Relaxed point defects in CsAuI2Br (I4/mmm)

Each is one defect in a periodic cell, named by the atoms that it adds and removes. Nearby atoms may have rearranged, and its site needn't be the most stable one. Unless it was free, the lattice is the bulk crystal's, which may come from another functional.

I in place of one Au atom (Au9Br10Cs10I21, charge +2), relaxed in r2SCAN+rVV10:
50
Lattice="8.1536 -8.1536 0 0 -8.1536 -11.4495 12.2304 4.0768 -5.7248" pbc="T T T"
Br 16.334 -8.095 -14.691
Cs 16.415 -12.284 -14.325
Cs 12.243 -8.084 -14.29
Br 12.133 -12.282 -13.895
Br 12.273 -4.012 -13.852
I 14.336 -10.185 -11.65
I 6.293 -9.905 -11.633
I 10.042 -10.016 -11.495
Au 8.21 -8.068 -11.492
I 6.342 -6.156 -11.457
I 5.993 -14.117 -11.43
Au 12.257 -12.15 -11.421
Au 16.25 -8.184 -11.396
I 18.17 -6.258 -11.385
I 14.389 -6.248 -11.403
Au 12.319 -3.959 -11.41
I 10.018 -1.917 -11.437
I 10.134 -6.223 -11.333
I 10.334 -14.115 -11.182
Br 12.345 -3.918 -8.959
Br 4.173 -3.892 -8.946
Cs 8.038 -12.149 -8.57
Cs 4.151 -8.276 -8.61
Cs 12.266 -8.196 -8.625
Cs 8.129 -3.997 -8.577
Cs 16.224 -4.015 -8.564
Cs 12.319 -0.078 -8.619
Br 8.029 -8.308 -8.31
Br 16.347 -8.189 -8.217
Au 8.028 -8.334 -5.858
I 2.244 -5.949 -5.855
I 10.366 -10.326 -5.789
I 5.979 -6.025 -5.787
I 10.214 -6.025 -5.847
Au 4.145 -4.054 -5.802
I 14.381 1.9 -5.753
I 14.059 -6.091 -5.745
Au 12.155 -4.187 -5.712
I 10.34 -2.2 -5.693
Au 8.199 -0.021 -5.746
Au 16.28 -0.015 -5.726
I 10.164 1.978 -5.731
I 14.053 -2.34 -5.587
I 6.043 -2.101 -5.612
Br 8.068 -8.32 -3.42
Br 8.197 0.001 -3.279
Cs 8.139 -4.113 -2.88
Cs 3.993 0.059 -2.868
Br 4.007 -4.165 -2.49
I 8.177 -8.109 -0.169

I in place of one Au atom (Au9Br10Cs10I21, charge +1, atomic moments summing to 0.8 μB), relaxed in r2SCAN+rVV10:
50
Lattice="8.1536 -8.1536 0 0 -8.1536 -11.4495 12.2304 4.0768 -5.7248" pbc="T T T"
Br 16.359 -8.075 -14.701
Cs 16.395 -12.291 -14.317
Cs 12.224 -8.106 -14.306
Br 12.189 -12.224 -13.911
Br 12.249 -4.046 -13.828
I 14.387 -10.095 -11.588
I 6.303 -9.925 -11.621
I 10.072 -10.011 -11.485
Au 8.196 -8.071 -11.483
I 6.299 -6.15 -11.457
I 5.994 -14.124 -11.449
Au 12.257 -12.156 -11.436
Au 16.278 -8.167 -11.427
I 14.369 -6.227 -11.423
Au 12.286 -3.997 -11.384
I 10.066 -1.924 -11.441
I 10.276 -14.165 -11.307
I 18.177 -6.284 -11.345
I 10.105 -6.226 -11.337
Br 4.169 -3.934 -8.962
Br 12.321 -3.953 -8.929
Cs 8.06 -12.145 -8.577
Cs 4.153 -8.242 -8.596
Cs 12.266 -8.205 -8.619
Cs 8.124 -4.004 -8.589
Cs 16.231 -4.016 -8.589
Cs 12.314 -0.083 -8.619
Br 8.061 -8.289 -8.278
Br 16.265 -8.241 -8.228
I 10.265 -6.002 -5.851
I 2.225 -5.948 -5.852
I 10.317 -10.326 -5.771
Au 8.096 -8.257 -5.823
I 6.011 -6.03 -5.774
Au 4.121 -4.07 -5.781
Au 8.151 -0.045 -5.754
I 10.147 1.967 -5.812
I 14.082 -6.084 -5.736
Au 12.176 -4.163 -5.71
I 10.312 -2.203 -5.713
I 6.013 -2.149 -5.658
Au 16.297 -0.006 -5.74
I 14.07 -2.316 -5.584
Br 8.137 -8.222 -3.381
Br 8.169 -0.022 -3.281
Cs 8.152 -4.109 -2.887
Cs 3.991 0.046 -2.884
Br 4.009 -4.164 -2.504
I 8.165 -8.135 -0.034
I 2.159 -2.177 -0.031

Br in place of one Cs atom (Au10Br11Cs9I20, charge +2), relaxed in r2SCAN+rVV10:
50
Lattice="8.1536 -8.1536 0 0 -8.1536 -11.4495 12.2304 4.0768 -5.7248" pbc="T T T"
I 18.374 -10.202 -17.109
Br 16.14 -7.964 -14.82
Cs 16.285 -12.386 -14.492
Cs 12.199 -7.987 -14.411
Br 12.072 -4.21 -13.957
Br 12.122 -12.519 -13.936
I 18.207 -6.549 -11.762
I 14.135 -10.032 -11.654
I 6.435 -10.185 -11.575
Au 16.198 -8.331 -11.605
Au 8.132 -16.157 -11.477
Au 12.263 -12.405 -11.48
I 10.124 -10.162 -11.545
Au 8.257 -8.229 -11.489
I 6.407 -6.237 -11.486
I 14.558 -6.133 -11.538
Au 12.145 -4.058 -11.518
I 9.59 -2.391 -11.487
I 10.167 -6.356 -11.347
I 9.81 -14.111 -11.036
Br 12.35 -3.866 -9.083
Br 4.301 -4.096 -9.032
Cs 4.251 -8.207 -8.871
Cs 12.335 -8.181 -8.663
Cs 8.085 -4.197 -8.476
Cs 16.277 -4.03 -8.495
Cs 12.338 -0.006 -8.484
Br 16.325 -8.145 -8.256
Br 8.177 -8.114 -8.194
Br 8.123 -12.301 -6.434
I 2.175 -5.767 -6.201
I 10.401 2.24 -5.87
I 5.821 -6.139 -5.769
I 14.11 -6.027 -5.813
I 10.333 -5.924 -5.807
Au 4.106 -3.947 -5.804
Au 8.187 0.08 -5.797
Au 8.161 -8.179 -5.747
Au 12.213 -4.049 -5.737
I 10.307 -2.099 -5.701
I 10.615 -9.916 -5.644
I 6.122 -2.23 -5.613
I 14.106 -2.179 -5.623
Br 8.049 -8.262 -3.3
Br 8.216 0.13 -3.338
Cs 8.207 -4.285 -2.884
Cs 4.28 0.062 -2.78
Br 4.037 -4.089 -2.548
Au 4.008 -3.959 -0.092
I 1.971 -1.732 -0.133

Br in place of one Cs atom (Au10Br11Cs9I20, charge -2), relaxed in r2SCAN+rVV10:
50
Lattice="8.1536 -8.1536 0 0 -8.1536 -11.4495 12.2304 4.0768 -5.7248" pbc="T T T"
Au 16.301 -8.155 -17.167
Br 16.2 -8.1 -14.715
Cs 16.52 -12.179 -14.312
Cs 12.192 -8.075 -14.305
Br 12.134 -12.334 -13.913
Br 12.159 -4.293 -13.905
I 6.262 -10.02 -11.683
I 14.467 -10.015 -11.655
Au 12.238 -12.234 -11.452
I 10.123 -10.107 -11.507
Au 8.154 -8.19 -11.451
Au 16.351 -8.151 -11.462
I 6.202 -6.226 -11.481
Au 12.243 -4.083 -11.458
I 14.359 -6.227 -11.423
I 10.114 -1.972 -11.409
I 10.042 -14.462 -11.321
I 10.034 -6.326 -11.282
I 18.196 -6.274 -11.221
Br 4.291 -3.982 -9.007
Br 12.326 -3.987 -8.995
Cs 12.323 -0.076 -8.679
Br 8.054 -12.141 -8.591
Cs 12.175 -8.354 -8.606
Cs 4.232 -8.326 -8.591
Cs 8.079 -4.024 -8.606
Cs 16.242 -3.974 -8.588
Br 16.19 -8.248 -8.185
Br 8.116 -8.03 -8.19
I 2.229 -5.958 -5.865
I 10.346 -5.929 -5.863
I 10.361 2.219 -5.88
I 10.258 -10.281 -5.72
Au 8.155 -8.141 -5.742
I 6.026 -6.013 -5.713
I 14.182 -6.017 -5.741
Au 4.062 -4.069 -5.727
Au 12.223 -4.07 -5.727
I 10.269 -2.118 -5.726
Au 8.145 0.011 -5.729
I 5.95 -2.211 -5.572
I 14.088 -2.198 -5.586
Br 8.221 -8.117 -3.277
Br 8.236 0.121 -3.272
Cs 3.986 0.072 -2.866
Cs 8.222 -4.187 -2.771
Br 4.033 -4.152 -2.459
Au 8.15 -8.137 -0.004
I 6.194 -6.182 -0.023
I 1.957 -1.944 -0.044

Br in place of one Cs atom (Au10Br11Cs9I20, charge -4), relaxed in r2SCAN+rVV10:
50
Lattice="8.1536 -8.1536 0 0 -8.1536 -11.4495 12.2304 4.0768 -5.7248" pbc="T T T"
Br 16.108 -8.145 -14.722
Cs 16.599 -12.072 -14.328
Cs 12.191 -8.111 -14.311
Br 12.163 -12.298 -13.929
Br 12.147 -4.341 -13.937
I 6.205 -10.098 -11.757
I 10.072 -10.129 -11.553
I 14.465 -10.069 -11.643
Au 8.144 -8.216 -11.453
Au 16.388 -8.149 -11.465
I 6.246 -6.255 -11.474
Au 12.235 -4.127 -11.467
Au 12.27 -12.22 -11.449
I 14.412 -6.256 -11.443
I 10.149 -1.93 -11.368
I 10.093 -14.399 -11.257
I 10.058 -6.279 -11.28
I 18.219 -6.18 -11.133
Br 4.343 -3.986 -8.983
Br 12.31 -4.035 -8.983
Cs 12.332 -0.108 -8.689
Br 7.857 -11.891 -8.554
Cs 4.474 -8.545 -8.601
Cs 12.029 -8.454 -8.589
Cs 8.115 -4.031 -8.577
Cs 16.195 -3.981 -8.593
Br 16.175 -8.281 -8.192
Br 8.139 -7.928 -8.201
I 2.189 -6.045 -5.92
I 10.339 2.212 -5.917
I 10.322 -6.006 -5.81
Au 8.139 -8.12 -5.726
I 5.996 -5.99 -5.684
I 14.17 -5.992 -5.742
Au 4.025 -4.082 -5.718
Au 12.225 -4.077 -5.729
I 10.282 -2.151 -5.713
Au 8.147 0.012 -5.728
Au 16.28 0 -5.746
I 10.241 -10.312 -5.637
I 14.12 -2.142 -5.647
I 5.929 -2.164 -5.543
Br 8.272 0.153 -3.265
Br 8.219 -8.074 -3.239
Cs 8.256 -4.187 -2.8
Cs 3.998 0.119 -2.847
Br 4.006 -4.164 -2.505
I 6.231 -6.172 -0.064
I 1.927 -1.911 -0.082
Au 8.164 -8.107 -0.02

Br in place of one Cs atom (Au10Br11Cs9I20, charge -1, atomic moments summing to 0.7 μB), relaxed in r2SCAN+rVV10:
50
Lattice="8.1536 -8.1536 0 0 -8.1536 -11.4495 12.2304 4.0768 -5.7248" pbc="T T T"
Br 16.211 -8.078 -14.74
Cs 16.491 -12.236 -14.312
Cs 12.191 -8.085 -14.328
Br 12.137 -12.341 -13.913
Br 12.148 -4.291 -13.906
I 6.292 -10.038 -11.67
I 14.489 -10.03 -11.677
Au 12.261 -12.237 -11.459
I 10.139 -10.107 -11.52
Au 8.168 -8.19 -11.464
Au 16.348 -8.161 -11.455
I 6.228 -6.221 -11.481
Au 12.231 -4.116 -11.456
I 6.184 -14.305 -11.446
I 14.362 -6.253 -11.432
I 10.143 -1.946 -11.443
I 9.999 -14.416 -11.264
I 10.031 -6.318 -11.294
I 18.149 -6.256 -11.149
Br 4.341 -3.971 -9.019
Br 12.303 -4.03 -8.994
Cs 12.246 -8.291 -8.67
Cs 4.255 -8.349 -8.596
Cs 8.104 -4.007 -8.603
Cs 12.31 -0.118 -8.639
Cs 16.249 -3.995 -8.537
Br 8.466 -11.783 -8.213
Br 16.181 -8.286 -8.18
Br 8.016 -7.893 -8.222
I 10.085 -10.487 -6.035
I 10.347 2.235 -5.895
Au 8.109 -8.116 -5.787
I 2.289 -6.133 -5.83
I 10.366 -5.971 -5.847
Au 4.003 -4.13 -5.78
I 14.194 -6.039 -5.733
Au 12.223 -4.101 -5.725
I 10.26 -2.141 -5.719
Au 8.131 -0.028 -5.73
Au 16.253 0.028 -5.743
I 6.032 -5.953 -5.646
I 5.762 -2.151 -5.579
I 14.083 -2.235 -5.594
Br 8.307 -8.215 -3.334
Br 8.228 0.082 -3.282
Cs 8.24 -4.161 -2.796
Cs 3.997 0.14 -2.799
Br 3.982 -4.116 -2.479
Au 8.125 -8.111 -0.011
I 1.918 -1.916 -0.044

Br in place of one Au atom (Au9Br11Cs10I20, charge +2), relaxed in r2SCAN+rVV10:
50
Lattice="8.1536 -8.1536 0 0 -8.1536 -11.4495 12.2304 4.0768 -5.7248" pbc="T T T"
Br 16.324 -8.084 -14.699
Cs 16.483 -12.325 -14.355
Cs 12.275 -8.083 -14.312
Br 12.102 -12.259 -13.92
Br 12.292 -3.95 -13.863
I 14.344 -10.29 -11.628
I 6.291 -9.857 -11.638
I 10.015 -9.996 -11.507
Au 8.208 -8.033 -11.484
I 5.961 -14.106 -11.436
Au 12.174 -12.177 -11.446
Au 16.192 -8.204 -11.403
I 14.359 -6.251 -11.404
I 18.127 -6.298 -11.412
I 6.329 -6.138 -11.45
Au 12.335 -3.899 -11.422
I 9.973 -1.922 -11.44
I 10.263 -14.139 -11.336
I 10.153 -6.21 -11.311
Br 4.077 -3.953 -8.966
Br 12.35 -3.872 -8.971
Cs 8.052 -12.199 -8.597
Cs 4.091 -8.22 -8.637
Cs 12.263 -8.228 -8.62
Cs 8.137 -4.003 -8.551
Cs 16.271 -4.019 -8.564
Cs 12.325 -0.04 -8.607
Br 7.997 -8.354 -8.246
Br 16.377 -8.176 -8.221
I 10.215 -6.028 -5.857
I 10.377 -10.315 -5.777
Au 8.001 -8.358 -5.795
I 5.994 -5.999 -5.785
I 2.264 -5.925 -5.832
Br 20.344 -4.103 -5.787
Au 4.171 -4.023 -5.799
Au 8.252 0.021 -5.753
I 10.201 1.997 -5.795
I 14.035 -6.125 -5.735
Au 12.16 -4.203 -5.706
I 10.361 -2.209 -5.686
Au 16.293 0.001 -5.731
I 14.082 -2.386 -5.569
I 6.093 -2.071 -5.584
Br 8.052 -8.313 -3.357
Br 8.283 0.061 -3.29
Cs 8.119 -4.173 -2.855
Cs 3.905 0.057 -2.855
Br 4.027 -4.141 -2.489
I 2.173 -2.197 -0.032

Br in place of one Au atom (Au9Br11Cs10I20, charge -2), relaxed in r2SCAN+rVV10:
50
Lattice="8.1536 -8.1536 0 0 -8.1536 -11.4495 12.2304 4.0768 -5.7248" pbc="T T T"
Br 16.446 -7.972 -14.757
Br 12.116 -4.123 -14.589
Cs 16.562 -12.289 -14.324
Cs 12.14 -7.805 -14.348
Br 12.189 -12.288 -13.901
I 6.248 -10.04 -11.66
I 14.44 -10.021 -11.652
I 10.027 -14.424 -11.6
I 10.116 -10.119 -11.487
Au 8.141 -8.167 -11.48
Au 16.314 -8.166 -11.453
I 14.382 -6.259 -11.457
Au 12.222 -12.236 -11.427
I 6.199 -6.178 -11.436
Br 12.247 -4.099 -11.44
I 10.075 -1.938 -11.444
I 10.01 -6.304 -11.333
I 18.178 -6.302 -11.255
Br 4.162 -3.961 -8.952
Cs 8.105 -12.362 -8.653
Cs 3.962 -8.186 -8.664
Cs 15.997 -4.024 -8.564
Cs 12.289 -0.326 -8.554
Cs 12.243 -8.048 -8.524
Cs 8.261 -4.037 -8.522
Br 12.283 -3.999 -8.295
Br 8.07 -8.257 -8.224
Br 16.112 -8.305 -8.146
I 10.312 2.147 -6.205
Au 8.145 -8.155 -5.751
I 2.201 -5.933 -5.844
Au 16.276 -0.013 -5.772
I 10.243 -10.29 -5.702
I 6.006 -6.056 -5.739
Au 4.071 -4.071 -5.703
Au 8.13 0.026 -5.68
I 14.207 -5.996 -5.576
I 10.309 -5.95 -5.574
Au 12.214 -4.039 -5.539
I 5.952 -2.186 -5.518
I 10.226 -2.087 -5.497
I 14.094 -2.139 -5.239
Br 8.16 -8.111 -3.28
Br 8.263 0.191 -3.22
Cs 8.132 -4.167 -2.859
Cs 4.052 0.085 -2.867
Br 3.914 -4.261 -2.507
Au 8.116 -8.179 -0.174
I 1.958 -1.968 -0.214
I 6.131 -6.217 -0.148

Br in place of one Au atom (Au9Br11Cs10I20, charge +1, atomic moments summing to 0.8 μB), relaxed in r2SCAN+rVV10:
50
Lattice="8.1536 -8.1536 0 0 -8.1536 -11.4495 12.2304 4.0768 -5.7248" pbc="T T T"
Br 16.352 -8.066 -14.704
Cs 16.437 -12.308 -14.321
Cs 12.229 -8.101 -14.322
Br 12.137 -12.262 -13.912
Br 12.262 -4.023 -13.863
I 6.3 -9.899 -11.643
I 14.343 -10.124 -11.545
I 10.051 -10.017 -11.482
Au 8.194 -8.058 -11.477
I 6.292 -6.143 -11.454
I 10.046 -1.931 -11.452
I 10.178 -14.241 -11.369
I 5.963 -14.096 -11.444
Au 12.165 -12.236 -11.442
Au 16.238 -8.193 -11.441
I 18.135 -6.308 -11.395
I 14.343 -6.236 -11.431
Au 12.296 -3.976 -11.419
I 10.108 -6.226 -11.317
Br 4.069 -4.024 -8.971
Br 12.33 -3.936 -8.964
Cs 8.077 -12.179 -8.589
Cs 4.102 -8.203 -8.611
Cs 12.265 -8.229 -8.613
Cs 8.122 -4.003 -8.581
Cs 16.264 -4.035 -8.591
Cs 12.295 -0.049 -8.614
Br 8.045 -8.301 -8.236
Br 16.322 -8.202 -8.224
I 10.269 -6.007 -5.869
I 10.328 -10.306 -5.752
Au 8.08 -8.262 -5.782
I 6.025 -6.007 -5.766
I 2.244 -5.921 -5.819
Au 4.143 -4.038 -5.763
Au 8.229 0.017 -5.754
I 14.405 1.88 -5.753
I 10.211 2.03 -5.823
I 14.084 -6.096 -5.737
Au 12.182 -4.177 -5.716
I 10.333 -2.209 -5.721
I 6.043 -2.115 -5.652
I 14.083 -2.346 -5.561
Br 8.118 -8.222 -3.338
Br 8.254 0.038 -3.286
Cs 8.156 -4.142 -2.879
Cs 3.936 0.066 -2.876
Br 4.012 -4.156 -2.497
Br 8.15 -8.14 -0.013
Au 4.064 -4.074 -0.014

Br in place of one Au atom (Au9Br11Cs10I20, charge -1, atomic moments summing to 0.8 μB), relaxed in r2SCAN+rVV10:
50
Lattice="8.1536 -8.1536 0 0 -8.1536 -11.4495 12.2304 4.0768 -5.7248" pbc="T T T"
Br 16.4 -8.032 -14.743
Br 12.144 -4.136 -14.388
Cs 16.498 -12.297 -14.32
Cs 12.147 -7.907 -14.331
Br 12.17 -12.305 -13.896
I 6.247 -10.049 -11.62
I 14.423 -10.021 -11.642
I 10.012 -14.443 -11.486
I 10.089 -10.114 -11.487
Au 8.127 -8.177 -11.476
Au 16.304 -8.161 -11.45
I 14.41 -6.283 -11.451
I 10.033 -1.897 -11.452
Au 12.217 -12.231 -11.439
I 9.98 -6.313 -11.351
I 6.194 -6.208 -11.433
Br 12.227 -4.086 -11.448
I 18.178 -6.293 -11.258
Br 4.126 -3.982 -8.98
Cs 8.099 -12.284 -8.618
Cs 4.017 -8.205 -8.625
Cs 12.254 -8.114 -8.557
Cs 8.192 -4.019 -8.558
Cs 16.079 -4.019 -8.572
Cs 12.284 -0.237 -8.569
Br 12.285 -4.008 -8.51
Br 16.165 -8.254 -8.157
Br 8.088 -8.247 -8.198
I 10.326 2.189 -6.05
I 2.226 -5.915 -5.822
Au 16.281 -0.013 -5.757
I 10.269 -10.281 -5.703
Au 8.146 -8.16 -5.739
I 6.016 -6.028 -5.736
I 10.325 -5.931 -5.698
Au 4.085 -4.057 -5.702
Au 12.211 -4.052 -5.657
Au 8.133 0.025 -5.693
I 14.194 -6.014 -5.619
I 10.237 -2.083 -5.596
I 5.959 -2.182 -5.549
I 14.078 -2.176 -5.385
Br 8.183 -8.095 -3.281
Br 8.237 0.145 -3.233
Cs 8.169 -4.162 -2.865
Cs 4.019 0.083 -2.863
Br 3.95 -4.216 -2.492
Au 8.124 -8.17 -0.065
I 6.14 -6.21 -0.102
I 1.95 -1.978 -0.128
